Relaxed point defects in LiSiGaTeS3 (P1)

Each is one defect in a periodic cell, named by the atoms that it adds and removes. Nearby atoms may have rearranged, and its site needn't be the most stable one. Unless it was free, the lattice is the bulk crystal's, which may come from another functional.

Ga in place of one Te atom (Ga8Li7S21Si7Te6, charge -1), relaxed in r2SCAN:
49
Lattice="3.1674 8.3815 -5.042 9.0611 -2.7655 -5.2395 -5.6272 -0.0424 -9.7513" pbc="T T T"
S 7.658 4.518 -16.391
S 5.281 1.381 -16.266
S 1.799 4.304 -16.082
Li 3.367 2.557 -15.153
Si 6.436 5.729 -15.097
Si 0.6 5.65 -14.936
Ga 4.633 -1.491 -14.213
S 1.843 1.271 -13.703
S 1.845 6.924 -13.744
Te 5.117 4.195 -13.599
Te -0.829 4.213 -13.45
Ga 9.192 5.705 -12.629
Ga 3.454 -0.103 -12.531
Ga 3.292 5.659 -12.474
Ga -2.64 5.684 -12.288
S 8.012 4.135 -11.409
S -1.357 1.577 -11.152
S 4.53 1.603 -11.219
S 2.106 4.154 -11.199
S 4.507 7.196 -11.249
S 1.996 -1.394 -11.146
Li 6.127 5.463 -10.353
Li 6.097 -0.05 -10.272
Si 9.29 2.931 -10.195
Li 0.172 5.474 -10.236
Li 0.189 -0.07 -10.147
Si 3.392 2.91 -10.016
Si -2.61 2.772 -9.794
S 10.582 4.192 -9.064
S 4.584 -1.439 -8.852
S 4.656 4.17 -8.814
Te 7.909 1.436 -8.734
S -1.231 4.112 -8.741
Te 1.936 7.024 -8.585
Te 1.973 1.449 -8.543
Ga 6.12 2.909 -7.567
Ga 0.162 2.913 -7.42
S 4.994 6.841 -6.472
S 7.321 -1.204 -6.391
S 4.909 1.368 -6.356
S -1.103 1.389 -6.198
S 1.414 4.383 -6.155
Li 2.946 7.942 -5.551
Li 3.026 2.654 -5.27
Si 6.189 0.143 -5.149
Si 0.167 0.139 -5.004
Te 4.738 -1.369 -3.776
S 1.484 1.339 -3.812
Ga 3.005 0.111 -2.547

Ga in place of one Te atom (Ga8Li7S21Si7Te6, charge -3), loosely relaxed in r2SCAN:
49
Lattice="3.1674 8.3815 -5.042 9.0611 -2.7655 -5.2395 -5.6272 -0.0424 -9.7513" pbc="T T T"
S 5.255 1.359 -16.4
S 7.657 4.431 -16.329
S 1.805 4.246 -16.127
Li 3.401 2.512 -15.189
Si 6.446 5.675 -15.061
Si 0.638 5.608 -14.944
S 1.857 1.283 -13.712
S 1.916 6.813 -13.732
Te 5.108 4.11 -13.601
Te -0.859 4.176 -13.543
Ga 3.51 -0.102 -12.585
Ga 9.285 5.685 -12.649
Ga 3.364 5.611 -12.386
Ga -2.617 5.662 -12.319
S 8.028 4.204 -11.381
S 4.581 7.087 -11.18
S 2.039 -1.436 -11.132
S 4.421 1.633 -11.103
S 2.053 4.167 -11.141
S -1.229 1.608 -11.045
Li 5.977 -0.107 -10.387
Si 9.28 2.904 -10.255
Li 6.127 5.485 -10.217
Li 0.319 5.612 -10.111
Li 0.251 -0.105 -10.044
Si 3.273 2.912 -9.907
Si -2.586 2.888 -9.832
S 10.638 4.144 -9.155
S -1.189 4.23 -8.879
S 4.575 -1.485 -8.81
Te 7.859 1.401 -8.812
S 4.6 4.151 -8.72
Te 2.072 7.16 -8.614
Ga -3.868 1.266 -8.547
Te 1.855 1.47 -8.386
Ga 6.095 2.842 -7.58
Ga -0.292 2.728 -7.371
S -2.068 1.387 -6.891
S 7.399 -1.204 -6.37
S 4.922 1.293 -6.358
S 5.078 6.887 -6.437
S 1.191 4.249 -6.242
Li 2.95 2.63 -5.425
Li 3.237 8.184 -5.294
Si 0.294 0.424 -5.16
Si 6.24 0.114 -5.146
S 1.769 1.316 -3.775
Te 4.854 -1.397 -3.715
Ga 3.179 0.144 -2.47

Ga in place of one Te atom (Ga8Li7S21Si7Te6, charge +2, atomic moments summing to 0.5 μB), loosely relaxed in r2SCAN:
49
Lattice="3.1674 8.3815 -5.042 9.0611 -2.7655 -5.2395 -5.6272 -0.0424 -9.7513" pbc="T T T"
S 7.74 4.451 -16.427
S 5.293 1.293 -16.283
S 1.515 4.606 -16.168
S -0.632 7.633 -15.531
Li 3.279 2.723 -15.42
Si 6.536 5.655 -15.116
Si 0.532 5.855 -14.751
S 1.95 1.239 -13.868
Te 5.088 4.154 -13.728
S 1.937 6.977 -13.623
Te -0.891 4.264 -13.516
Ga 9.151 5.612 -12.629
Ga 3.232 -0.003 -12.465
Ga 3.384 5.633 -12.442
Ga -2.653 5.687 -12.301
S 7.946 4.093 -11.369
S 2.075 -1.563 -11.322
S 4.584 1.451 -11.325
S 2.124 4.048 -11.332
S -1.177 1.661 -11.237
S 4.566 7.185 -11.207
Li 0.271 5.409 -10.252
Li 6.155 5.464 -10.287
Li 0.254 -0.215 -10.214
Li 6.184 -0.089 -10.133
Si 3.358 2.802 -10.118
Si 9.216 2.891 -10.141
Si -2.315 2.934 -10.007
S 10.515 4.17 -9.005
Ga -3.964 1.268 -8.867
S 4.608 4.078 -8.939
S 4.583 -1.477 -8.843
Te 1.966 1.364 -8.603
Te 7.893 1.471 -8.551
S -1.261 4.13 -8.634
Te 1.963 6.957 -8.573
Ga 5.997 2.935 -7.533
Ga 0.209 2.849 -7.394
S 7.271 -1.298 -6.346
S 4.857 1.354 -6.304
S -1.098 1.38 -6.171
S 1.373 4.387 -6.129
Li 2.577 7.54 -5.834
Li 2.961 2.66 -5.309
Si 6.131 0.077 -5.166
Si 0.175 0.106 -4.992
S 1.425 1.405 -3.807
Te 4.721 -1.36 -3.638
Ga 2.994 0.273 -2.601

Ga in place of one Te atom (Ga8Li7S21Si7Te6, charge +4, atomic moments summing to 0.6 μB), relaxed in r2SCAN:
49
Lattice="3.1674 8.3815 -5.042 9.0611 -2.7655 -5.2395 -5.6272 -0.0424 -9.7513" pbc="T T T"
S 5.301 1.408 -16.461
S 7.824 4.495 -16.528
S 1.688 4.309 -16.128
Li 3.322 2.644 -15.291
Si 6.641 5.798 -15.2
Si 0.533 5.494 -14.848
Te 5.206 4.238 -13.852
S 1.715 1.452 -13.767
S 1.96 6.765 -13.766
Te -0.946 4.086 -13.276
Ga 9.155 5.729 -12.6
Ga -2.693 5.807 -12.482
Ga 3.572 5.63 -12.404
Ga 2.85 0.465 -12.133
S 2.176 -1.545 -11.528
S 4.587 1.623 -11.36
S 7.927 4.149 -11.438
S 2.201 4.176 -11.318
Li 0.134 -0.359 -10.516
Si -2.04 3.311 -10.452
S -2.037 1.238 -10.36
Li 6.163 0 -10.253
Si 9.203 2.906 -10.265
Li 0.384 5.538 -10.263
Li 6.211 5.482 -10.186
Si 3.418 2.939 -10.08
S 10.475 4.236 -9.137
S 4.634 -1.35 -8.904
Te 1.902 1.378 -8.826
S 4.627 4.133 -8.824
S -1.195 4.274 -8.814
Te 7.915 1.43 -8.688
Te 1.914 7.01 -8.531
Ga -2.57 0.163 -7.846
Ga 6.025 2.818 -7.573
Ga 0.259 2.932 -7.59
S 7.209 -1.119 -6.319
S -1.09 1.38 -6.295
S 4.738 1.363 -6.334
S 1.481 -1.119 -6.195
S 1.389 4.35 -6.202
S 4.783 6.806 -6.113
Li 2.785 8.173 -5.491
Li 2.892 2.602 -5.199
Si 6.008 0.174 -5.119
Si 0.165 0.037 -4.977
S 1.331 1.335 -3.717
Te 4.702 -1.272 -3.504
Ga 2.689 -0.037 -2.473

Ga in place of one Te atom (Ga8Li7S21Si7Te6, charge -2, atomic moments summing to 0.5 μB), loosely relaxed in r2SCAN:
49
Lattice="3.1674 8.3815 -5.042 9.0611 -2.7655 -5.2395 -5.6272 -0.0424 -9.7513" pbc="T T T"
S 5.27 1.331 -16.467
S 7.677 4.477 -16.439
S 1.754 4.294 -16.124
Li 3.371 2.512 -15.27
Si 6.473 5.645 -15.098
Si 0.637 5.643 -14.884
S 1.86 1.256 -13.725
Te 5.117 4.058 -13.687
S 1.949 6.809 -13.666
Ga 5.289 -1.082 -13.625
Te -0.854 4.166 -13.544
Ga 9.286 5.624 -12.681
Ga 3.37 -0.085 -12.495
Ga 3.433 5.56 -12.397
Ga -2.606 5.663 -12.363
S 8.005 4.169 -11.4
S 2.078 4.118 -11.193
S 4.678 6.978 -11.167
S 2.018 -1.457 -11.149
S -1.206 1.59 -11.084
S 4.4 1.569 -11.104
Li 5.976 -0.046 -10.248
Si 9.254 2.901 -10.244
Li 6.175 5.385 -10.188
Li 0.376 5.655 -10.246
Li 0.237 -0.125 -10.012
Si -2.495 2.935 -9.959
Si 3.247 2.879 -9.91
S 10.613 4.144 -9.144
S -1.154 4.291 -8.983
S 4.566 -1.523 -8.816
Te 7.871 1.414 -8.747
S 4.581 4.111 -8.731
Te 2.083 7.073 -8.601
Te 1.822 1.457 -8.37
Ga 6.066 2.84 -7.546
Ga -0.269 2.829 -7.447
S -2.036 1.553 -6.806
S 7.363 -1.227 -6.382
S 4.9 1.279 -6.331
S 5.06 7.014 -6.271
S 1.177 4.232 -6.21
Li 2.932 2.607 -5.397
Li 3.117 8.264 -5.278
Si 0.334 0.294 -5.184
Si 6.203 0.072 -5.138
S 1.742 1.27 -3.783
Te 4.85 -1.447 -3.685
Ga 3.162 0.12 -2.488

Ga in place of one Li atom (Ga8Li6S21Si7Te7, charge +2), loosely relaxed in r2SCAN:
49
Lattice="3.1674 8.3815 -5.042 9.0611 -2.7655 -5.2395 -5.6272 -0.0424 -9.7513" pbc="T T T"
S 7.696 4.382 -16.391
S 5.152 1.394 -16.271
S 1.765 4.321 -16.085
Si 6.552 5.701 -15.196
Li 3.405 2.733 -15.039
Si 0.548 5.656 -14.91
S 1.846 6.913 -13.758
Te 5.11 -1.443 -13.707
S 1.842 1.306 -13.717
Te 5.242 4.324 -13.567
Te -0.828 4.156 -13.434
Ga 3.294 -0.036 -12.583
Ga 9.326 5.634 -12.586
Ga 3.323 5.715 -12.492
Ga -2.663 5.607 -12.306
S 8.005 4.139 -11.435
S 2.08 -1.459 -11.273
S 4.65 1.443 -11.278
S 2.245 4.007 -11.329
S -1.462 1.576 -11.142
Li 0.225 5.322 -10.35
Li 6.139 5.542 -10.369
Si 9.297 2.9 -10.296
Li 0.149 -0.14 -10.249
Ga 6.229 -0.015 -10.203
Si 3.44 2.853 -10.003
Si -2.621 2.878 -9.913
S 4.782 -1.412 -8.959
S 10.499 4.1 -9.018
S 4.719 4.109 -8.87
S -1.316 4.142 -8.761
Te 7.893 1.396 -8.704
Te 1.963 1.368 -8.599
Te 1.935 6.92 -8.626
Ga 0.132 2.906 -7.52
Ga 6.071 2.9 -7.474
S 7.361 -1.213 -6.351
S 4.895 6.886 -6.381
S 4.886 1.312 -6.34
S 1.292 -1.08 -6.217
S -1.203 1.423 -6.182
S 1.396 4.331 -6.231
Li 3.038 8.162 -5.255
Li 2.998 2.615 -5.245
Si 6.167 0.097 -5.131
Si 0.123 0.137 -4.918
S 1.409 1.372 -3.761
Te 4.735 -1.375 -3.698
Ga 2.903 0.08 -2.55

Ga in place of one Si atom (Ga8Li7S21Si6Te7, charge -3), relaxed in r2SCAN:
49
Lattice="3.1674 8.3815 -5.042 9.0611 -2.7655 -5.2395 -5.6272 -0.0424 -9.7513" pbc="T T T"
S 5.209 1.363 -16.227
S 1.728 4.314 -16.08
Li 3.307 2.69 -15.134
Ga 6.543 5.672 -15.047
Si 0.55 5.605 -14.903
S 1.814 1.314 -13.723
S 1.799 6.915 -13.71
Te 5.029 -1.317 -13.592
Te -0.898 4.037 -13.525
Te 5.055 4.219 -13.52
Ga 9.298 5.728 -12.588
Ga 3.227 0.122 -12.385
Ga 3.269 5.715 -12.443
Ga -2.56 5.554 -12.273
S 8.112 4.111 -11.397
S 1.988 4.155 -11.304
S 2.024 -1.39 -11.246
S 4.497 1.618 -11.154
S -1.493 1.503 -11.058
S -1.295 7.045 -11.144
Li 6.155 5.481 -10.385
Li 6.161 -0.097 -10.278
Si 9.383 2.805 -10.259
Li 0.12 -0.184 -10.223
Li 0.22 5.473 -10.123
Si 3.304 3.037 -10.049
Si -2.586 2.842 -9.86
S 10.659 4.048 -9.062
S 4.473 4.359 -8.928
S 4.746 -1.382 -8.771
Te 8.159 1.204 -8.808
S -1.306 4.123 -8.692
Te 1.941 1.455 -8.635
Te 2.004 7.078 -8.603
Ga 6.133 2.836 -7.824
Ga 0.143 2.869 -7.451
S 1.49 4.392 -6.378
S 7.438 -1.225 -6.305
S -1.143 1.332 -6.322
S 4.956 1.265 -6.325
S 4.918 6.902 -6.279
S 1.356 -1.107 -6.206
Li 3.005 2.572 -5.435
Li 3.108 8.2 -5.201
Si 6.163 0.042 -5.116
Si 0.158 0.245 -5.03
S 1.313 1.593 -3.871
Te 4.893 -1.548 -3.664
Ga 2.871 0.015 -2.771

Si in place of one S atom (Ga7Li7S20Si8Te7, charge -2), loosely relaxed in r2SCAN:
49
Lattice="3.1674 8.3815 -5.042 9.0611 -2.7655 -5.2395 -5.6272 -0.0424 -9.7513" pbc="T T T"
S 5.245 1.433 -16.479
Si 7.895 4.588 -16.38
S 1.792 4.35 -16.189
Li 3.458 2.59 -15.295
Si 6.462 5.754 -15.053
Si 0.566 5.622 -14.963
S 1.969 1.209 -13.781
S 1.811 6.85 -13.715
Te -0.918 4.194 -13.61
Te 5.064 4.195 -13.604
Te 5.05 -1.843 -13.157
Ga 9.212 5.734 -12.686
Ga 3.204 -0.162 -12.376
Ga 3.245 5.588 -12.446
Ga -2.573 5.839 -12.267
S 8.003 4.15 -11.519
S 4.456 1.492 -11.267
S 2.027 4.077 -11.187
S 4.509 7.121 -11.249
S -1.405 1.596 -11.091
S 1.85 -1.364 -11.003
Li 6.165 5.444 -10.435
Li 6.029 -0.218 -10.349
Si 9.292 2.969 -10.295
Li 0.28 5.437 -10.092
Li 0.075 0.007 -9.986
Si 3.344 2.845 -10.048
Si -2.815 2.846 -9.858
S 10.567 4.211 -9.182
Te 7.883 1.439 -8.877
S 4.675 4.106 -8.923
S -1.303 4.11 -8.775
S 4.518 -1.342 -8.71
Te 1.968 1.451 -8.478
Te 2.026 7.045 -8.524
Ga 6.161 2.892 -7.638
Ga 0.077 2.925 -7.456
S 7.388 -1.204 -6.434
S 4.98 1.376 -6.374
S 4.991 6.962 -6.417
S -1.028 1.342 -6.158
S 1.379 4.384 -6.248
Li 3.01 2.679 -5.411
Li 3.112 8.236 -5.265
Si 6.241 0.11 -5.211
Si 0.249 0.111 -4.982
S 1.601 1.336 -3.875
Te 4.781 -1.368 -3.82
Ga 3.075 0.126 -2.554

Si in place of one S atom (Ga7Li7S20Si8Te7, charge -1, atomic moments summing to 0.4 μB), loosely relaxed in r2SCAN:
49
Lattice="3.1674 8.3815 -5.042 9.0611 -2.7655 -5.2395 -5.6272 -0.0424 -9.7513" pbc="T T T"
S 5.246 1.331 -16.354
S 1.749 4.348 -16.176
Li 3.398 2.627 -15.295
Si 6.542 5.792 -15.115
Si 0.538 5.599 -14.927
S 1.88 1.321 -13.793
Te 5.104 4.221 -13.7
S 1.815 6.853 -13.74
Te 5.049 -1.478 -13.574
Te -0.91 4.13 -13.546
Ga 9.187 5.731 -12.653
Ga 3.237 0.04 -12.455
Ga 3.292 5.612 -12.497
Ga -2.527 5.792 -12.213
S 7.996 4.137 -11.469
S 4.531 1.553 -11.268
S 2.089 4.072 -11.253
S 1.984 -1.335 -11.154
S 4.506 7.139 -11.247
Si -1.058 7.359 -11.189
S -1.429 1.512 -11.059
Li 6.162 5.452 -10.397
Li 6.078 -0.153 -10.262
Si 9.279 2.938 -10.248
Li 0.148 -0.112 -10.054
Li 0.341 5.365 -10.142
Si 3.365 2.866 -10.048
Si -2.628 2.853 -9.882
S 10.566 4.143 -9.092
S 4.66 4.122 -8.894
Te 7.896 1.421 -8.79
S 4.531 -1.323 -8.709
S -1.313 4.087 -8.708
Te 1.959 1.42 -8.532
Te 1.979 7.021 -8.517
Ga 6.119 2.882 -7.613
Ga 0.118 2.866 -7.408
S 7.34 -1.207 -6.383
S 4.916 1.362 -6.374
S 4.922 6.911 -6.376
S -1.078 1.323 -6.174
S 1.375 4.364 -6.215
Li 2.995 2.648 -5.351
Li 3.014 8.186 -5.291
Si 6.186 0.132 -5.186
Si 0.193 0.087 -4.984
Te 4.763 -1.361 -3.756
S 1.518 1.321 -3.838
Ga 2.962 0.065 -2.552

Si in place of one Te atom (Ga7Li7S21Si8Te6, charge -2), loosely relaxed in r2SCAN:
49
Lattice="3.1674 8.3815 -5.042 9.0611 -2.7655 -5.2395 -5.6272 -0.0424 -9.7513" pbc="T T T"
S 7.637 4.336 -16.293
S 5.158 1.311 -16.236
S 1.717 4.313 -16.115
Li 3.342 2.579 -15.155
Si 6.485 5.714 -15.126
Si 0.542 5.656 -14.916
S 1.869 6.892 -13.773
S 1.803 1.297 -13.712
Te 5.124 4.214 -13.624
Si 5.203 -1.445 -13.501
Te -0.866 4.18 -13.446
Ga 3.482 -0.106 -12.718
Ga 9.286 5.73 -12.669
Ga 3.306 5.655 -12.481
Ga -2.711 5.582 -12.218
S 8.075 4.187 -11.44
S 4.469 1.658 -11.309
S 4.59 7.14 -11.253
S 2.091 -1.415 -11.244
S 2.07 4.202 -11.2
S -1.454 1.594 -11.028
Li 5.946 -0.296 -10.841
Li 6.159 5.429 -10.333
Li 0.206 -0.102 -10.246
Si 9.308 2.93 -10.227
Si 3.361 2.921 -10.065
Li 0.18 5.454 -10.13
Li -5.561 0.015 -9.729
Si -2.763 2.742 -9.653
S 10.602 4.145 -9.047
S 4.675 -1.445 -8.946
Te 7.819 1.411 -8.895
S 4.623 4.166 -8.828
S -1.284 4.109 -8.721
Te 1.95 1.442 -8.603
Te 2.003 7.007 -8.593
Ga 6.095 2.877 -7.626
Ga 0.123 2.884 -7.451
S 7.357 -1.19 -6.357
S 4.89 1.336 -6.398
S 4.907 6.933 -6.352
S -1.013 1.27 -6.241
S 1.402 4.352 -6.188
Li 3.03 2.655 -5.304
Si 6.176 0.146 -5.166
Si 0.266 0.101 -5.003
S 1.551 1.33 -3.817
Te 4.738 -1.347 -3.73
Ga 2.99 0.118 -2.466

Si in place of one Li atom (Ga7Li6S21Si8Te7, charge +3), loosely relaxed in r2SCAN:
49
Lattice="3.1674 8.3815 -5.042 9.0611 -2.7655 -5.2395 -5.6272 -0.0424 -9.7513" pbc="T T T"
S 7.615 4.332 -16.493
S 5.109 1.301 -16.141
S 1.686 4.297 -16.12
Si 6.542 5.694 -15.285
Li 3.391 2.805 -15.048
Si 0.507 5.618 -14.872
S 1.781 1.36 -13.766
S 1.833 6.873 -13.737
Te 5.304 4.364 -13.581
Te -0.855 4.088 -13.399
Te 5.308 -1.22 -13.257
Ga 9.469 5.661 -12.62
Ga 3.141 0.072 -12.544
Ga 3.375 5.742 -12.498
Ga -2.755 5.471 -12.288
S 8.063 4.204 -11.495
S 2.263 4.042 -11.37
S 2.02 -1.473 -11.319
S 4.558 1.509 -11.308
S -1.471 1.57 -10.985
Si 6.099 -0.158 -10.727
Li 0.249 5.376 -10.473
Si 9.251 2.854 -10.351
Li 11.956 5.262 -10.258
Li 6.192 5.539 -10.337
Li 0.131 -0.177 -10.207
Si 3.414 2.937 -9.983
Si -2.515 2.973 -9.79
S 4.946 -1.382 -9.249
Te 7.664 1.254 -9.013
S 10.307 3.959 -8.871
S 4.688 4.17 -8.84
S -1.182 4.247 -8.73
Te 1.989 6.904 -8.679
Te 1.997 1.374 -8.635
Ga 6.016 2.845 -7.533
Ga 0.264 2.952 -7.536
S 4.848 1.242 -6.394
S 7.417 -1.211 -6.28
S 1.393 -1.074 -6.23
S -1.04 1.402 -6.21
S 1.48 4.361 -6.217
S 4.847 6.969 -6.221
Li 3.024 2.559 -5.23
Si 6.123 0.086 -5.134
Si 0.244 0.113 -4.892
S 1.437 1.387 -3.695
Te 4.717 -1.353 -3.626
Ga 2.887 0.099 -2.448

Si in place of one Li atom (Ga7Li6S21Si8Te7, charge +2, atomic moments summing to 0.6 μB), loosely relaxed in r2SCAN:
49
Lattice="3.1674 8.3815 -5.042 9.0611 -2.7655 -5.2395 -5.6272 -0.0424 -9.7513" pbc="T T T"
S 7.648 4.347 -16.434
S 5.127 1.325 -16.207
S 1.69 4.292 -16.134
Si 6.556 5.721 -15.243
Li 3.379 2.769 -15.088
Si 0.527 5.624 -14.888
S 1.777 1.372 -13.756
S 1.861 6.874 -13.76
Te 5.279 4.325 -13.602
Te 5.16 -1.313 -13.453
Te -0.858 4.113 -13.421
Ga 9.439 5.688 -12.64
Ga 3.188 0.111 -12.53
Ga 3.368 5.714 -12.49
Ga -2.718 5.53 -12.291
S 8.064 4.204 -11.494
S 2.054 -1.441 -11.297
S 4.503 1.593 -11.279
S 2.166 4.128 -11.311
S 4.617 7.207 -11.249
S -1.456 1.576 -11.024
Si 6.147 -0.129 -10.706
Si 9.256 2.874 -10.328
Li 0.22 5.402 -10.319
Li 12.032 5.362 -10.301
Li 6.198 5.475 -10.309
Li 0.147 -0.159 -10.214
Si 3.343 2.947 -10.001
Si -2.578 2.919 -9.816
S 4.922 -1.371 -9.176
Te 7.712 1.296 -8.935
S 10.393 4.022 -8.937
S 4.646 4.158 -8.837
S -1.264 4.17 -8.684
Te 1.962 1.378 -8.624
Te 2.016 6.917 -8.623
Ga 6.006 2.847 -7.551
Ga 0.196 2.881 -7.487
S 4.843 1.258 -6.381
S 7.407 -1.188 -6.305
S 4.88 6.954 -6.265
S -1 1.282 -6.203
S 1.429 4.331 -6.209
Li 3.023 2.586 -5.245
Si 6.134 0.1 -5.136
Si 0.287 0.063 -4.922
S 1.482 1.353 -3.734
Te 4.752 -1.372 -3.642
Ga 2.929 0.085 -2.473

Si in place of one Ga atom (Ga6Li7S21Si8Te7, charge +1), relaxed in r2SCAN:
49
Lattice="3.1674 8.3815 -5.042 9.0611 -2.7655 -5.2395 -5.6272 -0.0424 -9.7513" pbc="T T T"
S 5.186 1.356 -16.284
S 7.69 4.381 -16.339
S 1.7 4.324 -16.116
Li 3.337 2.67 -15.212
Si 6.579 5.717 -15.115
Si 0.536 5.656 -14.903
Te 5.091 4.281 -13.711
S 1.832 6.915 -13.747
Te 5.026 -1.337 -13.621
S 1.9 1.24 -13.649
Te -0.856 4.165 -13.439
Ga 9.261 5.667 -12.651
Si 3.295 0.079 -12.472
Ga 3.302 5.699 -12.473
Ga -2.657 5.635 -12.294
S 4.475 1.511 -11.368
S 8.025 4.16 -11.424
S 2.161 -1.36 -11.325
S 2.094 4.118 -11.286
S 4.565 7.169 -11.241
S -1.469 1.552 -11.036
Li 6.183 -0.151 -10.394
Li 6.179 5.473 -10.339
Li 0.154 -0.124 -10.177
Si 9.285 2.917 -10.229
Li 0.221 5.425 -10.177
Si 3.318 2.884 -10.072
Si -2.59 2.924 -9.853
S 10.564 4.154 -9.03
S 4.67 -1.421 -8.89
S 4.685 4.058 -8.936
Te 7.897 1.397 -8.787
S -1.293 4.13 -8.668
Te 1.969 1.388 -8.591
Te 1.99 6.974 -8.59
Ga 6.111 2.837 -7.59
Ga 0.171 2.868 -7.416
S 7.344 -1.208 -6.367
S 4.928 1.35 -6.27
S 4.896 6.933 -6.345
S -1.04 1.316 -6.221
S 1.414 4.377 -6.2
Li 3.005 2.669 -5.268
Li 3.008 8.19 -5.285
Si 6.159 0.049 -5.129
Si 0.214 0.101 -4.992
S 1.491 1.349 -3.809
Te 4.759 -1.39 -3.647
Ga 2.922 0.094 -2.537

One Li vacancy (Ga14Li13S42Si14Te14, charge -1), relaxed in r2SCAN:
97
Lattice="11.9121 5.6341 -0.3504 -9.0362 8.3512 5.2484 -3.4589 -2.7778 14.9819" pbc="T T T"
S 4.339 4.136 1.063
Te 7.615 7.035 1.183
Te 1.632 1.43 1.34
Ga 5.743 2.885 2.397
Ga 5.815 8.484 2.36
Ga -0.096 2.9 2.596
S 7.023 4.419 3.554
S 4.604 6.969 3.59
S 1.115 9.973 3.744
S -1.349 1.343 3.755
S 1.131 4.407 3.789
S -1.367 6.956 3.766
S -4.841 4.366 3.915
Li 2.715 8.254 4.656
Li -3.221 2.652 4.812
Si 5.857 5.722 4.797
Si -0.08 5.703 4.929
Li -3.22 8.262 4.854
Si -0.087 0.127 4.976
Si -0.054 11.289 4.964
Si -6.017 5.679 5.13
S 7.176 6.976 5.939
S 1.174 1.374 6.115
S 1.195 6.946 6.131
S 1.248 12.523 6.135
Te 4.422 4.214 6.152
Te 4.487 9.828 6.232
S -4.731 6.918 6.311
Te -1.489 4.228 6.397
Te -1.465 9.826 6.434
Ga 8.61 5.716 7.205
Ga 2.679 5.675 7.346
Ga 2.699 11.285 7.422
Ga -3.271 5.669 7.579
S 7.402 4.17 8.432
S 3.89 1.612 8.601
S 1.464 4.17 8.624
S 3.915 7.195 8.595
S 1.482 9.745 8.639
S -2.047 1.584 8.781
S -4.491 4.136 8.811
S -2.005 7.161 8.79
S -4.484 9.733 8.875
S -7.966 7.145 8.993
Li 5.507 5.465 9.46
Li -0.429 -0.121 9.665
Li -0.409 5.459 9.694
Li -0.402 11.063 9.694
Si 2.727 2.933 9.806
Si 2.756 8.506 9.818
Li -6.35 5.458 9.898
Si -3.219 2.901 9.991
Si -3.193 8.496 9.979
S 4.024 4.168 10.989
S 4.05 9.738 11.005
S -1.942 -1.446 11.15
S -1.922 4.132 11.173
S -1.88 9.715 11.17
Te 1.324 1.447 11.267
Te 1.361 7.021 11.286
Te 1.36 12.603 11.288
Te -4.635 1.406 11.427
Te -4.586 7.021 11.47
Ga 5.47 2.924 12.269
Ga -0.447 8.472 12.447
Ga -0.477 2.884 12.455
Ga -6.411 2.86 12.63
Ga -6.413 8.491 12.587
S 4.257 1.393 13.499
S 6.73 4.423 13.488
S 4.295 6.966 13.521
S -1.694 1.36 13.681
S 0.778 4.393 13.67
S -1.659 6.94 13.687
S 0.804 9.972 13.676
S -5.157 4.368 13.844
S -7.593 6.926 13.845
Li 2.385 2.687 14.586
Li 2.419 8.276 14.577
Si 5.574 5.743 14.717
Li -3.541 8.259 14.731
Li -3.554 2.665 14.775
Si -0.419 0.127 14.875
Si -0.393 5.712 14.885
Si -0.366 11.3 14.879
Si -6.335 5.699 15.04
S 0.912 6.949 16.05
S -5.038 1.324 16.248
S -5.034 6.93 16.215
Te -1.774 9.818 16.339
Te -1.792 4.231 16.358
Te -7.733 4.213 16.506
Ga -3.604 5.686 17.517
Ga -9.532 5.66 17.683
S -10.746 4.127 18.911
S -8.283 7.167 18.893
Li -0.696 11.08 19.651

Ga in place of one Si atom (Ga15Li14S42Si13Te14, charge -1), relaxed in r2SCAN:
98
Lattice="11.9121 5.6341 -0.3504 -9.0362 8.3512 5.2484 -3.4589 -2.7778 14.9819" pbc="T T T"
S 4.347 4.157 1.063
Te 1.626 1.46 1.375
Ga 5.82 8.477 2.346
Ga 5.788 2.91 2.351
Ga -0.223 2.894 2.538
S 7.052 4.408 3.559
S 4.609 6.935 3.561
S -1.456 1.422 3.683
S 1.085 4.401 3.726
S -1.352 6.928 3.784
S 1.122 9.954 3.751
S -4.825 4.353 3.89
Li 2.729 8.237 4.622
Li 2.676 2.67 4.669
Li -3.215 2.651 4.836
Si 5.879 5.723 4.773
Li -3.221 8.249 4.839
Ga -0.098 0.125 4.961
Si -0.068 5.697 4.965
Si -0.036 11.281 4.972
Si -6.008 5.653 5.116
S 7.159 6.955 5.958
S 1.229 6.942 6.136
S 1.27 12.498 6.139
S 1.261 1.464 6.211
Te 4.465 4.245 6.227
Te 4.49 9.776 6.173
S -4.721 6.898 6.295
Te -1.463 4.219 6.443
Te -1.455 9.803 6.424
Ga 8.597 5.671 7.224
Ga 2.685 5.704 7.414
Ga 2.774 11.28 7.415
Ga -3.277 5.67 7.589
S 7.365 4.177 8.503
S 3.936 7.208 8.636
S 1.501 9.752 8.619
S 3.957 1.643 8.679
S 1.483 4.187 8.668
S -2.08 1.59 8.785
S -4.504 4.155 8.826
S -2.025 7.184 8.799
S -4.46 9.732 8.826
S -7.865 7.104 8.891
Li -0.451 -0.123 9.632
Li 5.518 5.498 9.566
Li -0.417 5.482 9.702
Li -0.347 11.081 9.737
Si 2.751 8.535 9.83
Si 2.75 2.948 9.854
Li -6.367 5.496 9.904
Si -3.229 2.914 9.999
Si -3.19 8.503 10.021
S 4.039 9.771 11.015
S 4.016 4.185 11.06
S -1.939 -1.436 11.17
S -1.928 4.152 11.173
S -1.884 9.742 11.185
Te 1.315 1.455 11.276
Te 1.34 7.052 11.292
Te 1.337 12.576 11.367
Te -4.63 1.442 11.472
Te -4.587 7.044 11.501
Ga 5.471 2.924 12.307
Ga -0.483 2.902 12.448
Ga -0.458 8.494 12.479
Ga -6.43 2.895 12.639
Ga -6.367 8.555 12.645
S 4.261 1.375 13.514
S 6.731 4.436 13.5
S 4.273 6.986 13.503
S -1.686 1.372 13.681
S 0.77 4.41 13.665
S -1.672 6.946 13.696
S 0.789 9.961 13.735
S -5.16 4.396 13.842
S -7.565 6.969 13.863
Li 2.377 2.691 14.545
Li 2.418 8.281 14.611
Li -3.555 2.687 14.727
Si 5.553 5.765 14.697
Li -3.513 8.262 14.794
Si -0.424 0.141 14.886
Si -0.399 5.721 14.888
Si -0.378 11.308 14.918
Si -6.329 5.72 15.053
Te 4.128 4.261 16.113
S 0.896 6.95 16.069
S -5.069 1.391 16.186
S -5.029 6.933 16.249
Te -1.8 4.23 16.346
Te -1.764 9.826 16.391
Te -7.729 4.236 16.521
Ga -3.601 5.675 17.53
Ga -9.532 5.673 17.701
S -10.734 4.13 18.924
S -8.282 7.18 18.916
Li -0.692 11.078 19.674
